Relaxed structures from a DFT study of interstitial B at the Σ3 (111)[1-10] symmetric tilt grain boundary in bcc W; one B atom per 0.17 nm² of boundary, pulled along its normal at 0 K with the lateral lattice held, 30-site bicrystal 4.5 Å across at its narrowest with boundaries 14 Å apart

They can include metastable forms, forms that only their symmetry keeps from distorting, and reference structures, such as a clean host or a free molecule. Many lattices were held, and may come from another functional. Learned potentials proposed many of the starting structures, and made any amorphous part.

A periodic cell (2 B and 30 W atoms), relaxed in r2SCAN with the lattice held, which leaves a compressive stress of 6.6 GPa along z:
32
Lattice="4.4875 0 0 2.2437 3.8862 0 0 0 28.1967" pbc="T T T"
W 4.486 0.114 0.007
B 2.242 0.534 0.007
W 4.486 2.58 1.298
W 2.242 1.297 2.055
W 4.486 0.004 2.946
W 4.486 2.596 3.915
W 2.243 1.304 4.787
W 4.486 0.002 5.696
W 4.486 2.596 6.598
W 2.242 1.294 7.515
W 4.486 0.002 8.416
W 4.486 2.587 9.326
W 2.242 1.294 10.197
W 4.486 0 11.167
W 4.485 2.594 12.058
W 2.241 1.31 12.815
B 4.485 3.357 14.105
W 2.241 3.775 14.105
W 2.241 1.31 15.396
W 4.485 2.593 16.153
W 6.729 3.886 17.044
W 2.241 1.294 18.014
W 4.485 2.586 18.885
W 4.485 0.001 19.795
W 2.241 1.293 20.696
W 4.485 2.595 21.613
W 4.485 0.001 22.515
W 2.241 1.303 23.424
W 4.485 2.595 24.296
W 4.486 0.004 25.265
W 2.242 1.296 26.156
W 4.486 2.58 26.913

A periodic cell (2 B and 30 W atoms), relaxed in r2SCAN with the lattice held, which leaves a tensile stress of 8.1 GPa along z:
32
Lattice="4.4875 0 0 2.2437 3.8862 0 0 0 29.0426" pbc="T T T"
W 4.485 0.135 0.006
B 2.242 0.562 0.007
W 4.485 2.582 1.325
W 2.241 1.29 2.124
W 6.729 3.885 3.048
W 4.485 2.592 4.026
W 2.241 1.299 4.935
W 6.729 3.884 5.872
W 4.485 2.592 6.792
W 2.242 1.291 7.742
W 4.485 0 8.663
W 4.486 2.584 9.599
W 2.242 1.292 10.509
W 6.729 3.885 11.487
W 4.486 2.593 12.411
W 2.242 1.301 13.209
B 4.486 3.321 14.528
W 2.242 3.748 14.529
W 2.243 1.301 15.847
W 4.487 2.593 16.646
W 2.243 3.885 17.569
W 2.243 1.292 18.547
W 4.487 2.584 19.457
W 4.487 0 20.393
W 2.243 1.291 21.314
W 4.487 2.592 22.263
W 2.243 3.883 23.184
W 2.243 1.299 24.12
W 4.486 2.592 25.03
W 6.73 3.885 26.008
W 2.242 1.29 26.932
W 4.486 2.582 27.73

A periodic cell (2 B and 30 W atoms), relaxed in r2SCAN with the lattice held, which leaves a tensile stress of 19.3 GPa along z:
32
Lattice="4.4875 0 0 2.2437 3.8862 0 0 0 29.8885" pbc="T T T"
W 4.487 0.195 0.004
B 2.243 0.584 0.005
W 4.487 2.594 1.356
W 2.243 1.298 2.192
W 4.487 0.004 3.155
W 4.487 2.6 4.142
W 2.244 1.306 5.086
W 4.487 0.005 6.047
W 4.487 2.599 6.989
W 2.243 1.3 7.964
W 4.487 0.008 8.906
W 4.487 2.593 9.867
W 2.243 1.299 10.812
W 4.487 0.009 11.799
W 4.487 2.6 12.762
W 2.243 1.304 13.597
B 4.488 3.317 14.949
W 2.244 3.702 14.949
W 2.243 1.304 16.301
W 4.487 2.6 17.136
W 4.487 0.009 18.099
W 2.243 1.299 19.086
W 4.487 2.593 20.03
W 4.487 0.008 20.991
W 2.243 1.299 21.933
W 4.487 2.599 22.909
W 4.487 0.004 23.85
W 2.243 1.306 24.812
W 4.487 2.6 25.756
W 4.487 0.004 26.743
W 2.243 1.299 27.706
W 4.487 2.595 28.542

A periodic cell (2 B and 30 W atoms), relaxed in r2SCAN with the lattice held, which leaves a tensile stress of 27.4 GPa along z:
32
Lattice="4.4875 0 0 2.2437 3.8862 0 0 0 30.7344" pbc="T T T"
W 4.489 0.312 0.002
B 2.246 0.524 0.001
W 4.49 2.596 1.41
W 2.246 1.305 2.262
W 2.246 3.884 3.266
W 4.49 2.603 4.271
W 2.246 1.304 5.237
W 4.49 0.007 6.225
W 4.49 2.6 7.185
W 2.246 1.304 8.187
W 4.49 0.011 9.147
W 4.49 2.6 10.135
W 2.246 1.3 11.101
W 4.49 0.019 12.106
W 4.49 2.598 13.11
W 2.246 1.307 13.963
B 4.489 3.378 15.37
W 2.246 3.59 15.37
W 2.245 1.307 16.777
W 4.488 2.597 17.629
W 4.488 0.018 18.633
W 2.245 1.299 19.638
W 4.488 2.598 20.604
W 4.488 0.009 21.593
W 2.244 1.302 22.552
W 4.488 2.598 23.554
W 4.488 0.005 24.514
W 2.244 1.302 25.502
W 4.488 2.602 26.468
W 2.244 3.883 27.473
W 2.244 1.304 28.477
W 4.488 2.594 29.329

A periodic cell (2 B and 30 W atoms), relaxed in r2SCAN with the lattice held, which leaves a tensile stress of 33.5 GPa along z:
32
Lattice="4.4875 0 0 2.2437 3.8862 0 0 0 31.5803" pbc="T T T"
W 4.49 0.373 0
B 2.247 0.482 -0.001
W 4.493 2.592 1.453
W 2.25 1.308 2.33
W 2.249 3.876 3.365
W 4.493 2.603 4.392
W 2.249 1.298 5.38
W 0.005 0.006 6.396
W 4.492 2.594 7.381
W 2.248 1.302 8.409
W 0.005 0.004 9.393
W 4.492 2.599 10.41
W 2.248 1.295 11.397
W 4.492 0.022 12.425
W 4.492 2.59 13.459
W 2.248 1.306 14.336
B 4.491 3.415 15.789
W 2.247 3.525 15.79
W 2.248 1.306 17.243
W 4.492 2.59 18.12
W 4.492 0.021 19.154
W 2.249 1.294 20.182
W 4.493 2.599 21.169
W 0.005 0.004 22.186
W 2.249 1.302 23.17
W 4.493 2.594 24.199
W 0.005 0.006 25.183
W 2.249 1.298 26.199
W 4.493 2.603 27.187
W 2.25 3.876 28.214
W 2.25 1.308 29.249
W 4.494 2.591 30.126

A periodic cell (2 B and 30 W atoms), relaxed in r2SCAN with the lattice held, which leaves a tensile stress of 38.0 GPa along z:
32
Lattice="4.4875 0 0 2.2437 3.8862 0 0 0 32.4262" pbc="T T T"
W 4.495 2.584 1.49
W 2.25 1.309 2.398
W 2.25 3.869 3.465
W 4.493 2.604 4.508
W 2.249 1.297 5.522
W 4.491 0.01 6.561
W 4.491 2.595 7.578
W 2.247 1.306 8.627
W 0.003 0.004 9.643
W 4.49 2.603 10.682
W 2.246 1.296 11.697
W 4.489 0.03 12.74
W 4.489 2.589 13.806
W 2.245 1.313 14.713
W 2.244 3.486 16.208
B 4.488 3.454 16.207
W 2.245 1.311 17.704
W 4.489 2.587 18.61
W 4.489 0.027 19.676
W 2.246 1.293 20.719
W 4.49 2.6 21.733
W 0.003 0.001 22.771
W 2.248 1.303 23.788
W 4.492 2.592 24.836
W 0.006 0.008 25.853
W 2.249 1.295 26.892
W 4.494 2.602 27.906
W 2.25 3.868 28.95
W 2.251 1.308 30.016
W 4.494 2.584 30.924
B 2.251 0.443 32.421
W 4.495 0.411 32.42

A periodic cell (2 B and 30 W atoms), relaxed in r2SCAN with the lattice held, which leaves a tensile stress of 41.6 GPa along z:
32
Lattice="4.4875 0 0 2.2437 3.8862 0 0 0 33.2721" pbc="T T T"
B 2.247 0.395 0
W 4.493 2.57 1.541
W 2.249 1.308 2.487
W 2.249 3.858 3.588
W 4.492 2.599 4.639
W 2.249 1.289 5.681
W 0.005 0.006 6.737
W 4.493 2.587 7.785
W 2.249 1.301 8.849
W 2.249 3.881 9.897
W 4.493 2.598 10.952
W 2.249 1.288 11.993
W 4.493 0.029 13.045
W 4.494 2.578 14.144
W 2.25 1.317 15.09
W 2.245 3.45 16.63
B 4.489 3.496 16.635
W 2.248 1.321 18.175
W 4.492 2.582 19.121
W 4.492 0.033 20.222
W 2.249 1.291 21.273
W 4.492 2.601 22.315
W 2.249 3.884 23.371
W 2.249 1.304 24.42
W 4.492 2.59 25.483
W 0.005 0.009 26.532
W 2.249 1.292 27.588
W 4.493 2.603 28.629
W 2.249 3.862 29.681
W 2.249 1.312 30.781
W 4.492 2.574 31.727
W 4.491 0.441 33.268

A periodic cell (2 B and 30 W atoms), relaxed in r2SCAN with the lattice held, which leaves a tensile stress of 44.1 GPa along z:
32
Lattice="4.4875 0 0 2.2437 3.8862 0 0 0 34.1181" pbc="T T T"
W 4.496 0.471 -0.001
W 4.495 2.562 1.594
W 2.251 1.32 2.589
W 2.251 3.855 3.722
W 4.495 2.604 4.778
W 2.252 1.291 5.845
W 0.008 0.013 6.911
W 4.495 2.59 7.988
W 2.251 1.307 9.062
W 2.252 3.884 10.14
W 4.495 2.605 11.206
W 2.251 1.292 12.273
W 4.495 0.041 13.329
W 4.494 2.576 14.461
W 2.25 1.334 15.457
W 2.25 3.424 17.055
B 4.494 3.558 17.057
W 2.248 1.335 18.654
W 4.491 2.577 19.649
W 4.491 0.042 20.782
W 2.247 1.292 21.838
W 4.491 2.605 22.905
W 2.247 3.883 23.971
W 2.247 1.306 25.048
W 4.49 2.588 26.122
W 4.49 0.011 27.2
W 2.246 1.29 28.266
W 4.49 2.602 29.334
W 2.247 3.853 30.389
W 2.247 1.317 31.523
W 4.491 2.56 32.518
B 2.252 0.34 34.114

A periodic cell (2 B and 30 W atoms), relaxed in r2SCAN with the lattice held, which leaves a tensile stress of 44.9 GPa along z:
32
Lattice="4.4875 0 0 2.2437 3.8862 0 0 0 34.541" pbc="T T T"
B 2.261 0.3 0.014
W 4.5 2.543 1.632
W 2.256 1.309 2.655
W 2.257 3.836 3.808
W 4.501 2.589 4.862
W 2.258 1.275 5.942
W 2.258 3.885 7.009
W 4.502 2.574 8.098
W 2.258 1.294 9.174
W 2.258 3.869 10.263
W 4.502 2.594 11.332
W 2.258 1.278 12.409
W 4.501 0.033 13.466
W 4.5 2.558 14.608
W 2.257 1.331 15.635
W 2.262 3.411 17.251
B 4.505 3.596 17.282
W 2.252 1.353 18.901
W 4.495 2.587 19.923
W 4.495 0.06 21.075
W 2.251 1.308 22.13
W 4.495 2.623 23.209
W 0.008 0.013 24.277
W 2.251 1.324 25.366
W 4.495 2.604 26.442
W 4.495 0.03 27.531
W 2.251 1.305 28.6
W 4.495 2.621 29.676
W 2.251 3.867 30.734
W 2.252 1.342 31.875
W 4.497 2.568 32.903
W 4.506 0.488 34.519

A periodic cell (2 B and 30 W atoms), relaxed in PBEsol with the lattice held, which leaves a compressive stress of 6.8 GPa along z:
32
Lattice="4.4637 0 0 2.2319 3.8657 0 0 0 28.0475" pbc="T T T"
W 4.461 0.094 -0.002
B 2.229 0.534 -0.002
W 4.462 2.561 1.284
W 2.23 1.289 2.04
W 4.461 0.001 2.925
W 4.462 2.578 3.888
W 2.23 1.292 4.754
W 2.23 3.862 5.659
W 4.462 2.577 6.555
W 2.23 1.282 7.465
W 2.23 3.863 8.361
W 4.462 2.568 9.267
W 2.23 1.282 10.132
W 2.23 3.859 11.096
W 4.462 2.571 11.981
W 2.23 1.299 12.736
B 4.461 3.325 14.022
W 2.229 3.766 14.022
W 2.23 1.299 15.308
W 4.462 2.571 16.064
W 2.23 3.859 16.948
W 2.23 1.282 17.912
W 4.462 2.568 18.778
W 6.693 3.863 19.683
W 2.23 1.283 20.579
W 4.461 2.578 21.489
W 6.693 3.863 22.385
W 2.23 1.292 23.291
W 4.461 2.578 24.156
W 4.461 0.001 25.119
W 2.229 1.289 26.004
W 4.461 2.561 26.76

A periodic cell (2 B and 30 W atoms), relaxed in PBEsol with the lattice held, which leaves a tensile stress of 8.1 GPa along z:
32
Lattice="4.4637 0 0 2.2319 3.8657 0 0 0 28.8889" pbc="T T T"
W 4.454 0.112 -0.001
B 2.222 0.574 -0.001
W 4.455 2.57 1.311
W 2.223 1.288 2.109
W 4.455 0.001 3.025
W 4.455 2.579 3.997
W 2.223 1.293 4.902
W 6.687 3.864 5.833
W 4.455 2.579 6.748
W 2.223 1.285 7.693
W 4.455 0 8.609
W 4.455 2.57 9.54
W 2.223 1.285 10.444
W 6.686 3.862 11.416
W 4.455 2.576 12.334
W 2.223 1.294 13.13
B 4.454 3.292 14.443
W 2.223 3.75 14.443
W 2.224 1.293 15.756
W 4.455 2.575 16.553
W 6.687 3.862 17.47
W 2.223 1.284 18.442
W 4.455 2.57 19.346
W 4.455 0 20.277
W 2.223 1.284 21.193
W 4.455 2.578 22.137
W 6.686 3.863 23.053
W 2.223 1.293 23.984
W 4.455 2.578 24.889
W 4.455 0.001 25.861
W 2.223 1.288 26.777
W 4.454 2.57 27.575

A periodic cell (2 B and 30 W atoms), relaxed in PBEsol with the lattice held, which leaves a tensile stress of 19.6 GPa along z:
32
Lattice="4.4637 0 0 2.2319 3.8657 0 0 0 29.7303" pbc="T T T"
W 4.452 0.137 0
B 2.22 0.598 0.001
W 4.453 2.572 1.342
W 2.221 1.282 2.179
W 6.684 3.862 3.131
W 4.453 2.576 4.113
W 2.221 1.291 5.054
W 6.685 3.861 6.01
W 4.453 2.577 6.949
W 2.221 1.284 7.92
W 4.453 0 8.859
W 4.453 2.57 9.815
W 2.221 1.285 10.755
W 6.684 3.865 11.737
W 4.452 2.579 12.689
W 2.22 1.289 13.527
B 4.454 3.261 14.866
W 2.222 3.726 14.867
W 2.221 1.289 16.206
W 4.452 2.578 17.044
W 6.684 3.864 17.996
W 2.221 1.285 18.978
W 4.453 2.57 19.918
W 6.685 3.865 20.874
W 2.221 1.284 21.813
W 4.453 2.576 22.784
W 6.685 3.86 23.723
W 2.221 1.29 24.679
W 4.452 2.575 25.62
W 6.684 3.861 26.602
W 2.22 1.281 27.554
W 4.452 2.57 28.392

A periodic cell (2 B and 30 W atoms), relaxed in PBEsol with the lattice held, which leaves a tensile stress of 28.3 GPa along z:
32
Lattice="4.4637 0 0 2.2319 3.8657 0 0 0 30.5717" pbc="T T T"
W 4.452 2.572 1.368
W 2.22 1.278 2.238
W 6.683 3.855 3.229
W 4.451 2.573 4.228
W 2.219 1.286 5.197
W 6.683 3.857 6.178
W 4.451 2.572 7.141
W 2.219 1.282 8.135
W 6.683 3.863 9.099
W 4.451 2.569 10.079
W 2.219 1.282 11.048
W 6.683 3.865 12.048
W 4.451 2.576 13.038
W 2.219 1.282 13.907
B 4.451 3.261 15.28
W 2.219 3.661 15.281
W 2.221 1.28 16.655
W 4.453 2.575 17.523
W 6.684 3.863 18.514
W 2.22 1.28 19.513
W 4.452 2.567 20.483
W 6.684 3.862 21.463
W 2.22 1.281 22.427
W 4.452 2.572 23.42
W 6.684 3.857 24.384
W 2.22 1.285 25.364
W 4.452 2.572 26.334
W 6.684 3.856 27.333
W 2.22 1.278 28.323
W 4.452 2.573 29.193
W 4.452 0.192 30.568
B 2.22 0.595 30.567

A periodic cell (2 B and 30 W atoms), relaxed in PBEsol with the lattice held, which leaves a tensile stress of 34.5 GPa along z:
32
Lattice="4.4637 0 0 2.2319 3.8657 0 0 0 31.4132" pbc="T T T"
W 4.454 2.573 1.415
W 2.222 1.282 2.3
W 6.686 3.85 3.327
W 4.454 2.574 4.35
W 2.222 1.283 5.338
W 6.686 3.859 6.347
W 4.454 2.572 7.335
W 2.222 1.283 8.352
W 6.686 3.862 9.342
W 4.454 2.572 10.35
W 2.222 1.281 11.339
W 4.454 0.005 12.362
W 4.454 2.572 13.389
W 2.222 1.283 14.273
B 4.455 3.316 15.698
W 2.223 3.564 15.696
W 2.224 1.283 17.123
W 4.456 2.573 18.007
W 4.455 0.006 19.035
W 2.224 1.282 20.057
W 4.456 2.573 21.046
W 6.688 3.863 22.054
W 2.224 1.285 23.043
W 4.456 2.574 24.06
W 6.688 3.861 25.05
W 2.225 1.286 26.058
W 4.457 2.577 27.046
W 2.225 3.853 28.068
W 2.225 1.285 29.096
W 4.457 2.576 29.981
W 4.456 0.291 31.402
B 2.224 0.544 31.406

A periodic cell (2 B and 30 W atoms), relaxed in PBEsol with the lattice held, which leaves a tensile stress of 39.2 GPa along z:
32
Lattice="4.4637 0 0 2.2319 3.8657 0 0 0 32.2546" pbc="T T T"
W 4.458 2.567 1.456
W 2.226 1.285 2.363
W 2.226 3.844 3.425
W 4.458 2.575 4.467
W 2.226 1.281 5.479
W 6.689 3.861 6.511
W 4.458 2.571 7.53
W 2.226 1.285 8.568
W 6.69 3.86 9.587
W 4.457 2.574 10.619
W 2.226 1.28 11.632
W 4.457 0.012 12.673
W 4.457 2.571 13.736
W 2.225 1.287 14.643
B 4.464 3.357 16.109
W 2.233 3.5 16.12
W 2.224 1.28 17.584
W 4.456 2.562 18.49
W 4.456 0.003 19.552
W 2.225 1.273 20.593
W 4.456 2.567 21.605
W 6.688 3.854 22.638
W 2.224 1.278 23.657
W 4.456 2.565 24.695
W 6.688 3.855 25.714
W 2.224 1.276 26.746
W 4.456 2.569 27.758
W 2.224 3.838 28.799
W 2.224 1.279 29.862
W 4.456 2.563 30.77
W 4.459 0.35 32.244
B 2.227 0.491 32.238

A periodic cell (2 B and 30 W atoms), relaxed in PBEsol with the lattice held, which leaves a tensile stress of 42.9 GPa along z:
32
Lattice="4.4637 0 0 2.2319 3.8657 0 0 0 33.096" pbc="T T T"
W 4.451 0.391 0.019
W 4.453 2.572 1.504
W 2.221 1.304 2.445
W 6.684 3.852 3.539
W 4.453 2.588 4.592
W 2.221 1.291 5.631
W 4.453 0.009 6.68
W 4.453 2.581 7.73
W 2.221 1.295 8.783
W 4.454 0.002 9.834
W 4.454 2.584 10.88
W 2.222 1.289 11.923
W 4.454 0.023 12.972
W 4.454 2.574 14.076
W 2.222 1.3 15.016
B 4.457 3.398 16.519
W 2.225 3.453 16.55
W 2.221 1.278 18.049
W 4.453 2.547 18.99
W 6.685 3.862 20.088
W 2.222 1.26 21.14
W 4.454 2.555 22.18
W 2.222 3.838 23.228
W 2.222 1.263 24.278
W 4.454 2.549 25.331
W 2.223 3.84 26.382
W 2.222 1.257 27.428
W 4.455 2.551 28.472
W 2.223 3.816 29.52
W 2.223 1.263 30.627
W 4.455 2.538 31.568
B 2.22 0.446 33.062

A periodic cell (2 B and 30 W atoms), relaxed in PBEsol with the lattice held, which leaves a tensile stress of 44.3 GPa along z:
32
Lattice="4.4637 0 0 2.2319 3.8657 0 0 0 33.5167" pbc="T T T"
W 4.453 0.411 0.018
W 4.455 2.571 1.527
W 2.223 1.312 2.489
W 6.687 3.856 3.6
W 4.455 2.595 4.656
W 2.224 1.299 5.709
W 4.456 0.019 6.765
W 4.456 2.592 7.83
W 2.224 1.308 8.889
W 4.456 0.015 9.955
W 4.456 2.599 11.006
W 2.224 1.305 12.065
W 4.456 0.041 13.115
W 4.457 2.589 14.243
W 2.224 1.32 15.205
B 4.447 3.425 16.714
W 2.214 3.436 16.786
W 2.22 1.272 18.286
W 4.452 2.531 19.248
W 6.684 3.853 20.358
W 2.22 1.249 21.414
W 4.453 2.546 22.467
W 2.221 3.826 23.522
W 2.221 1.255 24.587
W 4.453 2.539 25.647
W 2.222 3.833 26.713
W 2.222 1.249 27.765
W 4.454 2.544 28.823
W 2.223 3.808 29.874
W 2.223 1.262 31
W 4.455 2.53 31.961
B 2.221 0.419 33.476

A periodic cell (2 B and 30 W atoms), relaxed in PBEsol with the lattice held, which leaves a tensile stress of 32.0 GPa along z:
32
Lattice="4.4637 0 0 2.2319 3.8657 0 0 0 33.7271" pbc="T T T"
W 4.507 1.249 0.967
W 2.21 0.002 1.919
W 2.209 2.579 2.946
W 4.449 1.286 3.917
W 4.455 3.859 4.923
W 2.223 2.571 5.899
W 4.454 1.284 6.889
W 4.454 3.861 7.884
W 2.222 2.573 8.879
W 4.452 1.285 9.869
W 4.452 3.862 10.846
W 2.226 2.57 11.852
W 4.466 1.277 12.822
W 4.466 3.855 13.849
W 2.168 2.604 14.801
B 4.996 3.554 16.316
W 2.167 2.607 17.83
W 4.466 3.857 18.783
W 4.466 1.28 19.81
W 2.226 2.573 20.781
W 4.451 3.865 21.786
W 4.452 1.288 22.762
W 2.221 2.576 23.753
W 4.453 3.864 24.748
W 4.453 1.287 25.743
W 2.223 2.575 26.733
W 4.455 3.863 27.709
W 4.449 1.29 28.715
W 2.209 2.583 29.686
W 2.209 0.006 30.713
W 4.505 1.254 31.666
B 1.687 0.319 33.177

A periodic cell (2 B and 30 W atoms), relaxed in RPBE with the lattice held, which leaves a compressive stress of 6.0 GPa along z:
32
Lattice="4.5238 0 0 2.2619 3.9177 0 0 0 28.4248" pbc="T T T"
W 4.52 0.112 0.003
B 2.259 0.514 0.004
W 4.52 2.593 1.308
W 2.258 1.303 2.064
W 6.782 3.916 2.968
W 4.52 2.611 3.946
W 2.258 1.308 4.822
W 6.782 3.913 5.739
W 4.52 2.61 6.649
W 2.258 1.297 7.571
W 6.782 3.912 8.481
W 4.52 2.6 9.398
W 2.258 1.297 10.274
W 2.258 3.909 11.252
W 4.52 2.605 12.156
W 2.258 1.314 12.911
B 4.52 3.393 14.216
W 2.258 3.796 14.216
W 2.258 1.314 15.521
W 4.52 2.605 16.276
W 2.258 3.909 17.18
W 2.258 1.296 18.158
W 4.52 2.599 19.034
W 6.782 3.912 19.951
W 2.258 1.297 20.861
W 4.52 2.609 21.783
W 6.782 3.912 22.693
W 2.258 1.307 23.61
W 4.52 2.611 24.486
W 6.782 3.916 25.464
W 2.258 1.303 26.368
W 4.52 2.593 27.124

A periodic cell (2 B and 30 W atoms), relaxed in RPBE with the lattice held, which leaves a tensile stress of 7.5 GPa along z:
32
Lattice="4.5238 0 0 2.2619 3.9177 0 0 0 29.2776" pbc="T T T"
W 4.518 0.137 0.003
B 2.256 0.536 0.004
W 4.518 2.597 1.339
W 2.256 1.297 2.132
W 6.78 3.912 3.07
W 4.518 2.607 4.058
W 2.256 1.305 4.972
W 6.78 3.909 5.916
W 4.518 2.608 6.844
W 2.256 1.296 7.802
W 6.78 3.911 8.729
W 4.519 2.599 9.674
W 2.257 1.296 10.588
W 2.257 3.909 11.576
W 4.519 2.606 12.514
W 2.257 1.306 13.307
B 4.519 3.366 14.642
W 2.257 3.767 14.643
W 2.257 1.306 15.977
W 4.519 2.606 16.771
W 2.257 3.909 17.709
W 2.257 1.295 18.696
W 4.519 2.598 19.611
W 6.781 3.911 20.555
W 2.257 1.296 21.483
W 4.519 2.607 22.44
W 2.257 3.909 23.368
W 2.257 1.304 24.313
W 4.519 2.607 25.228
W 6.78 3.911 26.215
W 2.257 1.297 27.153
W 4.518 2.596 27.947

A periodic cell (2 B and 30 W atoms), relaxed in RPBE with the lattice held, which leaves a tensile stress of 17.8 GPa along z:
32
Lattice="4.5238 0 0 2.2619 3.9177 0 0 0 30.1303" pbc="T T T"
W 4.522 0.184 -0.001
B 2.26 0.543 0
W 4.522 2.598 1.368
W 2.261 1.292 2.197
W 2.261 3.905 3.174
W 4.522 2.604 4.172
W 2.26 1.3 5.121
W 2.26 3.905 6.09
W 4.522 2.603 7.04
W 2.26 1.292 8.024
W 2.261 3.908 8.974
W 4.522 2.596 9.944
W 2.26 1.292 10.893
W 2.26 3.908 11.89
W 4.522 2.603 12.868
W 2.26 1.298 13.697
B 4.522 3.353 15.064
W 2.261 3.71 15.066
W 2.261 1.296 16.433
W 4.523 2.602 17.262
W 2.261 3.907 18.239
W 2.261 1.291 19.237
W 4.523 2.594 20.186
W 2.261 3.907 21.155
W 2.261 1.291 22.105
W 4.523 2.602 23.089
W 2.261 3.904 24.039
W 2.261 1.299 25.009
W 4.523 2.603 25.958
W 2.261 3.905 26.955
W 2.261 1.292 27.933
W 4.523 2.598 28.762

A periodic cell (2 B and 30 W atoms), relaxed in RPBE with the lattice held, which leaves a tensile stress of 25.4 GPa along z:
32
Lattice="4.5238 0 0 2.2619 3.9177 0 0 0 30.983" pbc="T T T"
W 4.521 0.278 -0.001
B 2.259 0.515 0.001
W 4.521 2.602 1.415
W 2.259 1.297 2.269
W 2.259 3.901 3.285
W 4.521 2.605 4.3
W 2.259 1.298 5.275
W 2.259 3.906 6.27
W 4.521 2.603 7.241
W 2.259 1.295 8.25
W 2.259 3.91 9.22
W 4.521 2.599 10.216
W 2.259 1.292 11.191
W 6.783 3.914 12.206
W 4.521 2.6 13.222
W 2.259 1.295 14.076
B 4.525 3.383 15.491
W 2.263 3.616 15.493
W 2.26 1.294 16.907
W 4.522 2.599 17.761
W 2.26 3.913 18.777
W 2.26 1.291 19.793
W 4.522 2.598 20.767
W 2.26 3.908 21.763
W 2.26 1.294 22.733
W 4.521 2.602 23.743
W 2.26 3.905 24.713
W 2.259 1.298 25.709
W 4.521 2.605 26.683
W 2.259 3.901 27.698
W 2.26 1.297 28.714
W 4.521 2.602 29.569

A periodic cell (2 B and 30 W atoms), relaxed in RPBE with the lattice held, which leaves a tensile stress of 30.9 GPa along z:
32
Lattice="4.5238 0 0 2.2619 3.9177 0 0 0 31.8358" pbc="T T T"
B 2.259 0.482 -0.001
W 4.519 2.603 1.458
W 2.257 1.303 2.339
W 2.257 3.896 3.387
W 4.519 2.609 4.424
W 2.257 1.298 5.42
W 6.78 3.91 6.443
W 4.518 2.604 7.44
W 2.256 1.299 8.474
W 6.78 3.91 9.471
W 4.518 2.604 10.494
W 2.256 1.294 11.49
W 4.518 0.006 12.527
W 4.517 2.599 13.574
W 2.256 1.3 14.455
B 4.516 3.424 15.917
W 2.254 3.556 15.913
W 2.256 1.303 17.376
W 4.517 2.602 18.257
W 4.518 0.009 19.305
W 2.256 1.296 20.341
W 4.518 2.607 21.338
W 6.78 3.912 22.361
W 2.256 1.301 23.357
W 4.518 2.606 24.391
W 6.78 3.912 25.388
W 2.256 1.301 26.411
W 4.519 2.612 27.407
W 2.256 3.899 28.444
W 2.257 1.306 29.491
W 4.518 2.606 30.372
W 4.521 0.35 31.83

A periodic cell (2 B and 30 W atoms), relaxed in RPBE with the lattice held, which leaves a tensile stress of 35.1 GPa along z:
32
Lattice="4.5238 0 0 2.2619 3.9177 0 0 0 32.6885" pbc="T T T"
B 2.255 0.448 -0.002
W 4.516 2.596 1.498
W 2.254 1.304 2.412
W 2.255 3.889 3.493
W 4.516 2.608 4.544
W 2.254 1.294 5.568
W 6.778 3.911 6.613
W 4.516 2.601 7.642
W 2.254 1.299 8.695
W 6.777 3.907 9.724
W 4.515 2.606 10.77
W 2.253 1.292 11.792
W 4.515 0.012 12.845
W 4.515 2.596 13.925
W 2.253 1.305 14.838
W 2.254 3.512 16.337
B 4.515 3.456 16.343
W 2.253 1.309 17.842
W 4.515 2.602 18.755
W 4.515 0.017 19.836
W 2.253 1.297 20.888
W 4.515 2.611 21.911
W 6.777 3.912 22.957
W 2.254 1.304 23.986
W 4.515 2.606 25.039
W 6.778 3.915 26.068
W 2.254 1.299 27.114
W 4.516 2.612 28.136
W 2.254 3.892 29.189
W 2.254 1.308 30.269
W 4.516 2.599 31.182
W 4.517 0.393 32.682

A periodic cell (2 B and 30 W atoms), relaxed in RPBE with the lattice held, which leaves a tensile stress of 38.3 GPa along z:
32
Lattice="4.5238 0 0 2.2619 3.9177 0 0 0 33.5413" pbc="T T T"
W 4.524 2.595 1.542
W 2.261 1.318 2.494
W 2.262 3.892 3.612
W 4.524 2.618 4.672
W 2.262 1.303 5.724
W 4.524 0.006 6.784
W 4.524 2.611 7.846
W 2.262 1.311 8.913
W 2.262 3.916 9.975
W 4.524 2.619 11.035
W 2.262 1.304 12.088
W 4.524 0.029 13.147
W 4.523 2.603 14.267
W 2.261 1.325 15.218
W 2.269 3.48 16.772
B 4.529 3.503 16.76
W 2.262 1.316 18.313
W 4.523 2.593 19.265
W 4.524 0.02 20.381
W 2.262 1.294 21.441
W 4.523 2.61 22.493
W 2.262 3.907 23.554
W 2.262 1.303 24.615
W 4.523 2.603 25.682
W 2.261 3.916 26.744
W 2.261 1.295 27.804
W 4.524 2.611 28.857
W 2.261 3.886 29.916
W 2.262 1.313 31.035
W 4.523 2.591 31.987
B 2.266 0.41 33.533
W 4.529 0.434 33.537

A periodic cell (2 B and 30 W atoms), relaxed in RPBE with the lattice held, which leaves a tensile stress of 40.5 GPa along z:
32
Lattice="4.5238 0 0 2.2619 3.9177 0 0 0 34.3941" pbc="T T T"
W 4.513 0.467 -0.002
W 4.52 2.586 1.593
W 2.26 1.331 2.599
W 2.259 3.887 3.747
W 4.521 2.623 4.811
W 2.259 1.303 5.889
W 4.521 0.013 6.959
W 4.521 2.614 8.049
W 2.259 1.318 9.128
W 4.52 0.002 10.218
W 4.52 2.628 11.288
W 2.258 1.31 12.367
W 4.52 0.044 13.429
W 4.521 2.602 14.582
W 2.258 1.343 15.584
W 2.253 3.451 17.197
B 4.516 3.565 17.178
W 2.259 1.33 18.79
W 4.521 2.585 19.795
W 4.521 0.029 20.943
W 2.259 1.294 22.007
W 4.521 2.614 23.085
W 2.259 3.905 24.155
W 2.259 1.303 25.245
W 4.52 2.6 26.323
W 6.782 3.916 27.413
W 2.258 1.289 28.482
W 4.52 2.609 29.562
W 2.259 3.874 30.624
W 2.259 1.317 31.777
W 4.521 2.575 32.78
B 2.252 0.352 34.376
